Relaxed structures from a DFT study of these cases:
- MoCl5 adsorbed on a full inhibitor layer of 1-hexene (bound by BuCHCH2 → C6H11* + ½ H2; 3.4 per nm²) on bare W(110)
- the reaction MoCl5 → MoCl4* + Cl* at a full inhibitor layer of 1-hexene (bound by BuCHCH2 → C6H11* + ½ H2; 3.4 per nm²) on bare W(110)
- the reaction MoCl5 → MoCl5* (between the inhibitors) at a full inhibitor layer of 1-hexene (bound by BuCHCH2 → C6H11* + ½ H2; 3.4 per nm²) on bare W(110)
- MoCl5 adsorbed on a full inhibitor layer of 1-hexene (bound by BuCHCH2 → C6H11* + ½ H2; 3.4 per nm²), less one molecule per cell, on bare W(110)
- the reaction MoCl5 → MoCl4* + Cl* at a full inhibitor layer of 1-hexene (bound by BuCHCH2 → C6H11* + ½ H2; 3.4 per nm²), less one molecule per cell, on bare W(110)

They can include metastable forms and reference structures, such as a clean host or a free molecule. Learned potentials proposed many of the starting structures, and made any amorphous part.

A slab (C30Cl5H55MoW84, net moment 2 μB), relaxed in r2SCAN+rVV10 with the first 42 atoms held:
175
Lattice="12.9382 0 0 -5.9863 11.47 0 0 0 27.5" pbc="T T F"
W 3.862 0.273 6
W 11.586 0.819 6
W 6.373 1.365 6
W 1.159 1.912 6
W 8.883 2.458 6
W 3.669 3.004 6
W -1.545 3.55 6
W 6.179 4.096 6
W 0.965 4.643 6
W 8.69 5.189 6
W 3.476 5.735 6
W -1.738 6.281 6
W 5.986 6.827 6
W 0.772 7.374 6
W 8.497 7.92 6
W 3.283 8.466 6
W -1.931 9.012 6
W 5.793 9.558 6
W 0.579 10.104 6
W -4.635 10.651 6
W 3.09 11.197 6
W 0 0 8.235
W 7.724 0.546 8.235
W 2.51 1.092 8.235
W 10.235 1.639 8.235
W 5.021 2.185 8.235
W -0.193 2.731 8.235
W 7.531 3.277 8.235
W 2.317 3.823 8.235
W 10.042 4.37 8.235
W 4.828 4.916 8.235
W -0.386 5.462 8.235
W 7.338 6.008 8.235
W 2.124 6.554 8.235
W -3.09 7.101 8.235
W 4.635 7.647 8.235
W -0.579 8.193 8.235
W 7.145 8.739 8.235
W 1.931 9.285 8.235
W -3.283 9.832 8.235
W 4.441 10.378 8.235
W -0.772 10.924 8.235
W 3.877 0.281 10.489
W 11.589 0.804 10.474
W 6.375 1.371 10.463
W 1.162 1.915 10.474
W 8.879 2.465 10.478
W 3.662 2.999 10.464
W -1.534 3.558 10.474
W 6.178 4.079 10.474
W 0.972 4.663 10.462
W 8.688 5.181 10.483
W 3.474 5.731 10.454
W -1.741 6.274 10.467
W 5.988 6.84 10.488
W 0.753 7.363 10.482
W 8.497 7.91 10.461
W 3.283 8.455 10.498
W -1.932 9.01 10.467
W 5.794 9.559 10.46
W 0.571 10.105 10.485
W -4.644 10.648 10.482
W 3.088 11.203 10.462
W 7.763 0.564 12.621
W 10.32 1.669 12.606
W -0.155 2.761 12.619
W 2.336 3.793 12.622
W 4.813 4.922 12.591
W 7.27 5.979 12.641
W -3.13 7.105 12.624
W 1.921 9.303 12.617
W -3.275 9.819 12.603
W 0.007 0.028 12.691
W 2.511 1.019 12.666
W 5.055 2.208 12.716
W 7.582 3.287 12.747
W 10.015 4.377 12.7
W -0.417 5.424 12.736
W 4.634 7.612 12.692
W -0.535 8.18 12.671
W 7.149 8.749 12.718
W 4.423 10.369 12.707
W -0.803 10.889 12.691
W 2.111 6.59 12.769
C 3.981 3.614 14.32
C -4.058 8.497 14.326
C 2.706 10.674 14.305
C 10.932 0.305 14.488
C 4.122 1.139 14.545
C 0.425 6.694 14.496
C 6.649 7.433 14.55
H 8.125 0.18 14.573
H 2.972 1.141 14.642
H 10.374 1.31 14.561
H 2.859 3.61 14.601
H 7.212 6.447 14.645
H -3.538 7.506 14.604
H 0.267 0.329 14.702
C 8.668 3.993 14.681
H 9.805 4.115 14.702
H 4.444 7.081 14.735
H -0.141 7.657 14.724
H -1.135 10.491 14.737
H 4.421 4.54 14.755
H -3.45 9.328 14.758
H 2.126 9.868 14.812
C 4.074 10.668 14.834
C 4.68 2.437 14.851
C -0.321 5.463 14.926
C 1.866 6.809 14.898
C 7.512 8.556 14.852
H 8.31 4.927 15.114
H -0.646 2.593 15.203
C 12.223 0.445 15.277
H 0.404 4.727 15.284
C 5.363 7.339 15.344
C -1.308 11.442 15.337
H 2.106 7.746 15.4
H 8.831 1.936 15.48
H 2.192 5.971 15.518
H 5.461 2.559 15.594
C 8.362 2.901 15.634
H -2.158 6.36 15.606
H 7.256 9.262 15.634
H 4.306 10.022 15.67
H 5.655 0.236 15.755
H 5.155 8.3 15.816
H 5.71 5.305 15.941
C -0.6 1.798 15.971
C -1.394 5.661 15.972
H -3.278 10.936 16.031
H 6.291 11.107 16.014
H -1.914 4.709 16.143
H 1.552 1.864 16.19
C 5.442 6.253 16.423
H -1.852 8.887 16.419
C -2.267 11.012 16.453
H 11.446 1.936 16.593
C 7.562 3.033 16.706
C 0.656 1.946 16.81
H 7.118 4.007 16.909
H 4.456 6.122 16.873
H 7.482 6.627 17.101
C -1.878 9.715 17.137
H 3.677 0.363 17.179
H -0.333 7.11 17.18
H 7.646 0.991 17.334
H 0.681 2.917 17.308
C -0.851 6.154 17.314
Cl 1.777 9.647 17.257
C 6.466 6.579 17.504
H 0.704 1.175 17.582
H -0.887 9.781 17.588
C 7.297 1.961 17.705
H -0.086 5.455 17.67
H 6.216 1.872 17.876
H -2.595 9.457 17.917
H -2.736 6.97 18.009
H 6.247 7.536 17.981
Cl 4.938 9.999 18.204
H 9.872 2.947 18.271
H 6.453 5.819 18.286
C -1.953 6.289 18.354
H 9.82 1.215 18.623
H -2.425 5.324 18.557
Cl 2.556 6.781 18.629
C 9.49 2.198 18.97
C 7.973 2.251 19.058
Mo 3.152 8.91 19.17
H -1.567 6.678 19.298
H 7.648 3.231 19.424
H 7.62 1.511 19.78
H 9.951 2.381 19.942
Cl 1.779 10.08 20.514
Cl 4.522 8.168 20.896

A slab (C30Cl5H55MoW84, net moment 1 μB), relaxed in r2SCAN+rVV10 with the first 42 atoms held:
175
Lattice="12.9382 0 0 -5.9863 11.47 0 0 0 27.5" pbc="T T F"
W 3.862 0.273 6
W 11.586 0.819 6
W 6.373 1.365 6
W 1.159 1.912 6
W 8.883 2.458 6
W 3.669 3.004 6
W -1.545 3.55 6
W 6.179 4.096 6
W 0.965 4.643 6
W 8.69 5.189 6
W 3.476 5.735 6
W -1.738 6.281 6
W 5.986 6.827 6
W 0.772 7.374 6
W 8.497 7.92 6
W 3.283 8.466 6
W -1.931 9.012 6
W 5.793 9.558 6
W 0.579 10.104 6
W -4.635 10.651 6
W 3.09 11.197 6
W 0 0 8.235
W 7.724 0.546 8.235
W 2.51 1.092 8.235
W 10.235 1.639 8.235
W 5.021 2.185 8.235
W -0.193 2.731 8.235
W 7.531 3.277 8.235
W 2.317 3.823 8.235
W 10.042 4.37 8.235
W 4.828 4.916 8.235
W -0.386 5.462 8.235
W 7.338 6.008 8.235
W 2.124 6.554 8.235
W -3.09 7.101 8.235
W 4.635 7.647 8.235
W -0.579 8.193 8.235
W 7.145 8.739 8.235
W 1.931 9.285 8.235
W -3.283 9.832 8.235
W 4.441 10.378 8.235
W -0.772 10.924 8.235
W 0.548 10.114 10.447
W 3.865 0.294 10.468
W 11.588 0.788 10.482
W 6.39 1.393 10.489
W 1.145 1.907 10.485
W 8.876 2.469 10.458
W 3.655 3.008 10.471
W -1.538 3.547 10.495
W 6.17 4.094 10.478
W 0.963 4.641 10.484
W 8.685 5.165 10.478
W 3.46 5.736 10.465
W -1.737 6.28 10.454
W 6.002 6.832 10.464
W 0.76 7.358 10.506
W 8.498 7.902 10.476
W 3.308 8.464 10.472
W -1.927 8.997 10.458
W 5.804 9.554 10.479
W -4.63 10.628 10.463
W 3.097 11.207 10.457
W 7.696 0.581 12.622
W 10.203 1.646 12.569
W 2.324 3.822 12.618
W 4.815 4.96 12.59
W -3.097 7.1 12.59
W 4.618 7.622 12.625
W 1.914 9.313 12.554
W -3.244 9.851 12.572
W -0.775 10.898 12.601
W 12.931 0 12.736
W 2.496 1.032 12.662
W 4.953 2.224 12.75
W -0.171 2.646 12.713
W 10.062 4.345 12.662
W 7.289 5.938 12.665
W 7.203 8.677 12.748
W -0.417 5.455 12.774
W 2.125 6.59 12.766
W -0.574 8.198 12.769
W 4.484 10.416 12.796
W 7.528 3.26 12.871
C 4.056 3.689 14.338
C -3.942 8.506 14.274
C 10.197 0.3 14.534
C 0.345 4.089 14.506
H -3.322 7.574 14.527
H 10.1 1.426 14.618
H 2.614 1.686 14.565
H 2.965 3.783 14.606
H 7.842 6.338 14.553
C -0.335 0.96 14.723
C 3.697 1.296 14.652
H 10.71 3.9 14.651
C -1.972 5.007 14.737
C 7.024 7.132 14.727
H -3.369 9.359 14.703
C 5.605 11.337 14.693
H -0.963 1.868 14.757
H 8.507 3.777 14.801
H 4.563 4.576 14.779
Cl 4.108 8.849 14.76
Cl 0.831 11.119 14.755
C 4.555 2.418 14.887
H -0.034 3.137 14.875
C -0.545 5.181 14.911
C 7.671 8.397 14.892
Mo 1.578 8.622 14.939
H 1.323 4.232 14.95
C 7.556 3.225 15.055
H 3.47 11.363 15.216
Cl 2.308 6.382 15.297
Cl -0.765 8.342 15.273
H -1.54 10.818 15.293
H 6.816 3.972 15.355
H 5.797 10.545 15.409
C 3.742 0.114 15.609
H -0.195 5.889 15.65
H 5.039 6.838 15.629
H -3.223 11.103 15.562
H 5.309 2.398 15.662
H 9.09 5.588 15.687
H 7.392 9.078 15.687
H 6.158 5.53 15.781
C 6.087 6.618 15.819
H 1.335 1.661 15.93
C -2.775 5.606 15.887
C 0.502 0.95 15.99
H 8.495 1.502 16.05
H -2.487 6.643 16.069
H -5.037 11.43 16.127
C 7.795 2.322 16.181
H 10.203 3.742 16.947
C 4.037 0.478 17.061
H 5.044 0.894 17.129
H -0.794 2.284 17.07
C -0.339 1.297 17.22
C 10.424 4.794 17.16
H 6.004 9.205 17.18
Cl 2.021 9.36 17.217
H 11.766 0.59 17.301
C 6.451 7.058 17.251
H 7.537 7.171 17.331
H 3.346 1.264 17.388
C 7.167 2.413 17.368
H -1.45 4.848 17.411
H 6.491 3.257 17.525
H 4.662 8.208 17.708
H -1.29 9.992 17.718
C 5.748 8.313 17.757
H 6.188 6.234 17.922
H -3.034 10.248 17.871
C -2.056 10.73 17.969
H 7.64 0.475 18.123
H 8.517 5.101 18.134
C 9.579 5.26 18.334
H 9.927 2.253 18.38
C 0.471 1.296 18.507
C 7.285 1.44 18.497
H 1.268 2.043 18.472
H -3.206 6.324 18.533
H 0.938 0.322 18.676
H 6.021 8.51 18.796
H 6.286 1.266 18.91
H -1.923 11.003 19.017
H 9.912 0.674 19.16
H 9.832 4.71 19.242
C 9.674 1.731 19.304
H -0.157 1.52 19.37
C 8.202 1.902 19.643
H 7.985 2.948 19.887
H 10.319 2.12 20.096
H 7.965 1.318 20.537

A slab (C30H55W84), relaxed in r2SCAN+rVV10 with the first 42 atoms held:
169
Lattice="12.9382 0 0 -5.9863 11.47 0 0 0 30" pbc="T T F"
W 3.862 0.273 6
W 11.586 0.819 6
W 6.373 1.365 6
W 1.159 1.912 6
W 8.883 2.458 6
W 3.669 3.004 6
W -1.545 3.55 6
W 6.179 4.096 6
W 0.965 4.643 6
W 8.69 5.189 6
W 3.476 5.735 6
W -1.738 6.281 6
W 5.986 6.827 6
W 0.772 7.374 6
W 8.497 7.92 6
W 3.283 8.466 6
W -1.931 9.012 6
W 5.793 9.558 6
W 0.579 10.104 6
W -4.635 10.651 6
W 3.09 11.197 6
W 0 0 8.235
W 7.724 0.546 8.235
W 2.51 1.092 8.235
W 10.235 1.639 8.235
W 5.021 2.185 8.235
W -0.193 2.731 8.235
W 7.531 3.277 8.235
W 2.317 3.823 8.235
W 10.042 4.37 8.235
W 4.828 4.916 8.235
W -0.386 5.462 8.235
W 7.338 6.008 8.235
W 2.124 6.554 8.235
W -3.09 7.101 8.235
W 4.635 7.647 8.235
W -0.579 8.193 8.235
W 7.145 8.739 8.235
W 1.931 9.285 8.235
W -3.283 9.832 8.235
W 4.441 10.378 8.235
W -0.772 10.924 8.235
W -1.749 6.268 10.439
W 3.873 0.291 10.474
W 11.583 0.8 10.468
W 6.396 1.372 10.49
W 1.149 1.894 10.485
W 8.883 2.474 10.458
W 3.661 3.003 10.465
W -1.543 3.558 10.496
W 6.167 4.087 10.477
W 0.963 4.628 10.48
W 8.682 5.162 10.493
W 3.464 5.739 10.471
W 5.988 6.835 10.477
W 0.761 7.354 10.493
W 8.493 7.905 10.467
W 3.293 8.48 10.493
W -1.92 9.012 10.456
W 5.797 9.56 10.478
W 0.581 10.103 10.459
W -4.638 10.632 10.465
W 3.087 11.199 10.472
W 7.712 0.548 12.591
W 2.524 1.022 12.639
W 10.242 1.677 12.597
W -0.171 2.685 12.639
W 2.323 3.84 12.641
W 4.805 4.904 12.605
W 7.271 5.965 12.627
W 2.107 6.608 12.627
W -3.09 7.122 12.591
W -0.551 8.204 12.602
W 1.919 9.302 12.632
W -3.284 9.83 12.57
W 5.049 2.201 12.736
W 10.08 4.368 12.697
W 4.602 7.628 12.668
W 7.17 8.717 12.734
W 4.449 10.418 12.721
W -0.774 10.904 12.689
W 12.911 0.031 12.788
W 7.551 3.294 12.849
W -0.441 5.485 12.812
C -4.034 8.501 14.306
C 4.16 3.53 14.43
C 0.463 3.966 14.445
C 10.16 0.24 14.511
C 4.143 1.04 14.539
H 3.007 1.137 14.648
H 10.243 1.366 14.625
C 6.741 7.316 14.593
H -3.466 7.548 14.554
H -1.088 10.344 14.572
H 3.089 3.523 14.725
H 7.347 6.357 14.675
H -3.449 9.343 14.74
C 5.487 11.079 14.717
H -0.014 3.013 14.774
C -1.765 5.035 14.803
H 4.539 7.608 14.814
C 12.629 0.541 14.934
C 4.822 2.283 14.864
H 1.465 4.006 14.884
H 10.824 3.971 14.859
H 4.643 4.412 14.884
C -0.312 5.127 14.924
C 7.545 8.482 14.863
C 7.708 3.697 15.08
H 8.463 4.49 15.09
H 3.334 11.394 15.125
H -0.743 1.501 15.221
C -1.382 11.239 15.241
C 5.428 7.162 15.349
H 5.502 10.149 15.277
H 6.778 4.176 15.417
H 5.199 6.1 15.425
H 5.63 2.313 15.58
H 9.418 6.024 15.634
H 7.276 9.181 15.643
H 0.117 5.778 15.677
H -4.615 10.832 15.651
H -2.261 10.79 15.72
H 6.598 0.346 15.809
H 9.038 2.151 15.881
C -2.46 5.883 15.858
H -2.001 6.88 15.885
C 0.759 0.213 15.96
H 1.449 1.069 15.985
H 0.487 9.33 15.989
C 8.134 2.711 16.101
C -0.262 11.342 16.264
H 5.465 8.835 16.736
C 5.341 7.75 16.759
H 3.177 7.815 16.796
C 0.11 9.965 16.799
H 8.878 0.026 17.148
H 5.399 0.527 17.079
H 10.229 4.199 17.171
C -2.375 5.24 17.245
H -0.755 9.464 17.244
C 7.547 2.509 17.287
C 3.999 7.415 17.398
H 6.17 7.353 17.355
H 6.45 10.652 17.38
C -5.743 11.455 17.381
H 6.657 3.094 17.529
H 3.859 6.334 17.473
H -1.332 5.215 17.578
H 0.887 10.033 17.563
H -0.285 0.883 17.721
H 10.019 1.245 17.669
C 9.163 0.649 18.002
H 8.645 5.937 17.953
H -4.109 10.189 18.027
C 9.696 5.975 18.256
H -2.956 7.028 18.334
C -4.615 11.107 18.342
H 2.121 0.432 18.369
C 8 1.564 18.359
H 3.917 7.837 18.401
H 7.15 0.942 18.676
H 4.419 10.568 18.884
C 3.593 11.227 19.163
H 8.264 2.144 19.255
H 9.772 5.532 19.25
H -4.977 10.954 19.36
H 2.762 10.598 19.494
H 9.904 0.351 20.021

A slab (C30Cl5H55MoW84, net moment 1 μB), relaxed in r2SCAN+rVV10 with the first 42 atoms held:
175
Lattice="12.9382 0 0 -5.9863 11.47 0 0 0 27.5" pbc="T T F"
W 3.862 0.273 6
W 11.586 0.819 6
W 6.373 1.365 6
W 1.159 1.912 6
W 8.883 2.458 6
W 3.669 3.004 6
W -1.545 3.55 6
W 6.179 4.096 6
W 0.965 4.643 6
W 8.69 5.189 6
W 3.476 5.735 6
W -1.738 6.281 6
W 5.986 6.827 6
W 0.772 7.374 6
W 8.497 7.92 6
W 3.283 8.466 6
W -1.931 9.012 6
W 5.793 9.558 6
W 0.579 10.104 6
W -4.635 10.651 6
W 3.09 11.197 6
W 0 0 8.235
W 7.724 0.546 8.235
W 2.51 1.092 8.235
W 10.235 1.639 8.235
W 5.021 2.185 8.235
W -0.193 2.731 8.235
W 7.531 3.277 8.235
W 2.317 3.823 8.235
W 10.042 4.37 8.235
W 4.828 4.916 8.235
W -0.386 5.462 8.235
W 7.338 6.008 8.235
W 2.124 6.554 8.235
W -3.09 7.101 8.235
W 4.635 7.647 8.235
W -0.579 8.193 8.235
W 7.145 8.739 8.235
W 1.931 9.285 8.235
W -3.283 9.832 8.235
W 4.441 10.378 8.235
W -0.772 10.924 8.235
W 8.881 2.489 10.448
W 3.66 3.005 10.436
W 3.484 5.737 10.44
W -1.929 9.012 10.441
W -4.634 10.631 10.448
W 3.865 0.302 10.465
W 11.587 0.804 10.463
W 6.374 1.372 10.483
W 1.145 1.899 10.477
W -1.533 3.569 10.508
W 6.16 4.09 10.473
W 0.961 4.64 10.497
W 8.694 5.179 10.486
W -1.727 6.267 10.494
W 5.997 6.827 10.464
W 0.772 7.364 10.5
W 8.498 7.903 10.46
W 3.291 8.469 10.513
W 5.794 9.547 10.477
W 0.569 10.087 10.489
W 3.076 11.174 10.489
W 10.217 1.668 12.536
W -3.223 9.892 12.529
W 7.732 0.626 12.578
W 2.263 3.828 12.569
W 4.811 4.916 12.603
W 7.283 5.999 12.646
W -3.143 7.103 12.591
W 4.62 7.622 12.616
W -0.742 10.888 12.598
W 0.028 0.018 12.691
W 2.571 1.073 12.665
W -0.17 2.657 12.708
W 7.562 3.289 12.676
W 2.143 6.518 12.689
W -0.628 8.158 12.74
W 7.195 8.692 12.725
W 4.954 2.233 12.788
W 10.032 4.385 12.817
W 1.889 9.205 12.823
W 4.507 10.472 12.766
W -0.443 5.449 12.882
C -3.959 8.575 14.234
C 0.674 4.011 14.44
C 10.223 0.376 14.491
H -3.368 7.633 14.528
Cl 3.733 8.995 14.549
H 10.196 1.505 14.575
H -0.858 1.904 14.623
H -3.375 9.443 14.617
Cl 0.977 10.898 14.552
C 5.612 11.358 14.644
C -0.278 0.939 14.665
C 5.064 3.675 14.68
C 8.348 3.754 14.736
H 9.46 3.922 14.747
H 1.751 4.125 14.685
H 7.741 6.466 14.674
C 3.683 1.617 14.802
C 6.981 7.299 14.753
C 4.992 2.248 14.928
Mo 0.798 7.318 14.857
C 7.664 8.549 14.855
H 0.344 3.143 15.01
H 4.177 4.213 15.017
C -1.566 4.931 14.968
C -0.093 5.2 15.014
H 2.89 2.317 15.087
H -1.687 3.853 15.136
H 5.979 4.117 15.053
Cl -1.105 8.684 15.143
H 9.48 0.007 15.191
H 7.966 4.671 15.19
Cl 2.83 6.13 15.168
H -3.284 11.231 15.344
H -1.542 11.158 15.34
H 8.351 1.645 15.417
H 5.769 10.564 15.37
H 5.774 1.76 15.494
H 5.322 6.161 15.503
C 3.601 0.327 15.602
H 7.383 9.292 15.592
C 8.137 2.659 15.727
C 5.958 6.983 15.817
H 1.323 1.643 15.946
H 9.565 5.803 15.855
C 0.473 0.96 15.985
H 0.258 5.498 16.024
H 5.3 7.838 15.978
C -2.309 5.683 16.07
H -1.905 6.688 16.187
H -5.096 11.439 16.189
H -0.904 2.338 16.901
C 7.638 2.826 16.958
H 7.327 5.826 17.023
Cl 1.356 8.239 17.029
C 3.621 0.562 17.113
C -0.448 1.368 17.138
H 11.659 0.658 17.199
C 6.593 6.624 17.168
H 7.397 3.832 17.303
H 10.331 3.934 17.277
H 4.553 1.069 17.374
H 2.817 1.246 17.394
C -2.159 4.927 17.393
H 8.176 8.102 17.425
H 7.54 0.751 17.467
H -1.094 4.767 17.601
H -3.392 10.186 17.617
H -1.632 10.074 17.698
H 5.798 6.201 17.792
C 7.322 1.727 17.919
C 7.248 7.786 17.906
C -2.483 10.731 17.895
H 6.576 8.647 17.951
H 6.244 1.745 18.12
H 9.058 5.734 18.429
C 0.259 1.452 18.482
H 1.032 2.224 18.477
H 10.025 2.223 18.471
C -2.802 5.642 18.571
H 0.74 0.503 18.734
H -2.393 6.649 18.692
H 9.698 0.528 18.827
H 7.496 7.506 18.931
H -2.525 10.915 18.97
C 9.531 1.551 19.175
H -0.444 1.692 19.281
C 8.043 1.848 19.267
H -2.635 5.097 19.501
H 7.887 2.858 19.664
H 7.575 1.16 19.977
H 10.02 1.659 20.145

A slab (C24Cl5H44MoW84, net moment 1.3 μB), relaxed in r2SCAN+rVV10 with the first 42 atoms held:
158
Lattice="12.9382 0 0 -5.9863 11.47 0 0 0 27.5" pbc="T T F"
W 3.862 0.273 6
W 11.586 0.819 6
W 6.373 1.365 6
W 1.159 1.912 6
W 8.883 2.458 6
W 3.669 3.004 6
W -1.545 3.55 6
W 6.179 4.096 6
W 0.965 4.643 6
W 8.69 5.189 6
W 3.476 5.735 6
W -1.738 6.281 6
W 5.986 6.827 6
W 0.772 7.374 6
W 8.497 7.92 6
W 3.283 8.466 6
W -1.931 9.012 6
W 5.793 9.558 6
W 0.579 10.104 6
W -4.635 10.651 6
W 3.09 11.197 6
W 0 0 8.235
W 7.724 0.546 8.235
W 2.51 1.092 8.235
W 10.235 1.639 8.235
W 5.021 2.185 8.235
W -0.193 2.731 8.235
W 7.531 3.277 8.235
W 2.317 3.823 8.235
W 10.042 4.37 8.235
W 4.828 4.916 8.235
W -0.386 5.462 8.235
W 7.338 6.008 8.235
W 2.124 6.554 8.235
W -3.09 7.101 8.235
W 4.635 7.647 8.235
W -0.579 8.193 8.235
W 7.145 8.739 8.235
W 1.931 9.285 8.235
W -3.283 9.832 8.235
W 4.441 10.378 8.235
W -0.772 10.924 8.235
W 0.963 4.665 10.439
W 3.468 5.724 10.437
W 3.875 0.286 10.473
W 11.575 0.802 10.491
W 6.374 1.368 10.492
W 1.137 1.908 10.464
W 8.884 2.439 10.493
W 3.657 2.99 10.459
W -1.555 3.548 10.491
W 6.164 4.086 10.461
W 8.669 5.186 10.481
W -1.735 6.279 10.456
W 5.997 6.842 10.479
W 0.763 7.368 10.478
W 8.498 7.902 10.476
W 3.288 8.464 10.494
W -1.921 9.012 10.451
W 5.817 9.572 10.473
W 0.579 10.113 10.494
W -4.637 10.641 10.47
W 3.094 11.217 10.481
W -0.171 2.752 12.58
W 2.286 3.827 12.595
W 10.057 4.399 12.627
W 4.772 4.947 12.556
W -3.098 7.075 12.617
W 4.653 7.589 12.583
W 2.036 9.298 12.634
W -3.214 9.832 12.572
W 0.014 0.018 12.707
W 7.717 0.612 12.736
W 2.468 1.034 12.652
W 7.433 3.25 12.665
W -0.415 5.448 12.745
W 7.311 5.945 12.736
W -0.498 8.188 12.654
W 4.489 10.355 12.696
W -0.744 10.861 12.673
W 10.191 1.644 12.793
W 4.884 2.207 12.757
W 2.114 6.574 12.763
W 7.203 8.68 12.752
C 3.872 3.735 14.317
C -3.894 8.547 14.3
H 2.453 1.721 14.51
H 2.735 3.87 14.541
C 0.408 6.757 14.463
C 11.295 0.071 14.588
H 0.645 0.321 14.6
H -3.351 7.584 14.602
C 3.538 1.338 14.683
H -0.084 7.777 14.652
H -3.269 9.389 14.684
C 3.437 9.767 14.696
H 4.357 4.611 14.79
H 7.713 6.562 14.816
C 6.96 7.381 14.779
C 4.799 10.21 14.846
H 10.565 0.846 14.855
C 4.345 2.488 14.925
Cl 10.132 3.274 14.859
Cl 7.136 4.329 14.872
C -0.459 5.633 14.933
C 1.844 6.793 14.894
C 7.7 8.607 14.879
Cl 0.561 11.44 14.871
H 3.356 8.737 15.023
H 2.673 10.406 15.121
Mo 8.023 2.111 15.158
H -0.226 2.547 15.161
H -1.899 10.78 15.232
C 12.635 0.387 15.25
H 5.187 6.289 15.322
H 5.521 9.531 15.262
H 0.161 4.853 15.382
H 2.086 7.699 15.44
H -2.573 5.755 15.488
H 2.11 5.921 15.496
H 7.48 9.355 15.628
C 3.533 0.157 15.651
H 5.053 2.528 15.746
C 5.809 7.091 15.728
H -3.491 11.277 15.709
H 5.142 7.95 15.824
C -0.267 1.753 15.928
C -1.59 6.029 15.883
H -1.609 7.123 15.99
H 6.846 11.086 16.002
H 1.84 2.041 16.421
H 11.723 1.881 16.451
Cl 9.254 0.78 16.728
C 0.873 1.954 16.912
C 4.036 0.389 17.073
H 5.094 0.651 17.066
H 6.871 5.785 17.096
C 6.257 6.689 17.144
H -1.366 4.321 17.166
Cl 6.808 2.569 17.258
C -1.45 5.409 17.271
H 3.522 1.24 17.528
H 0.714 2.873 17.481
H 7.974 7.992 17.46
H -1.631 9.753 17.474
H 0.93 1.129 17.626
H 9.371 5.362 17.721
H -0.516 5.751 17.732
H 5.357 6.407 17.699
C 7.003 7.776 17.909
H 6.427 8.707 17.943
C -2.168 10.603 17.907
H -3.228 10.333 17.956
C -2.64 5.741 18.161
H -2.745 6.822 18.288
H 7.185 7.461 18.937
H -1.808 10.736 18.928
H -2.541 5.295 19.151
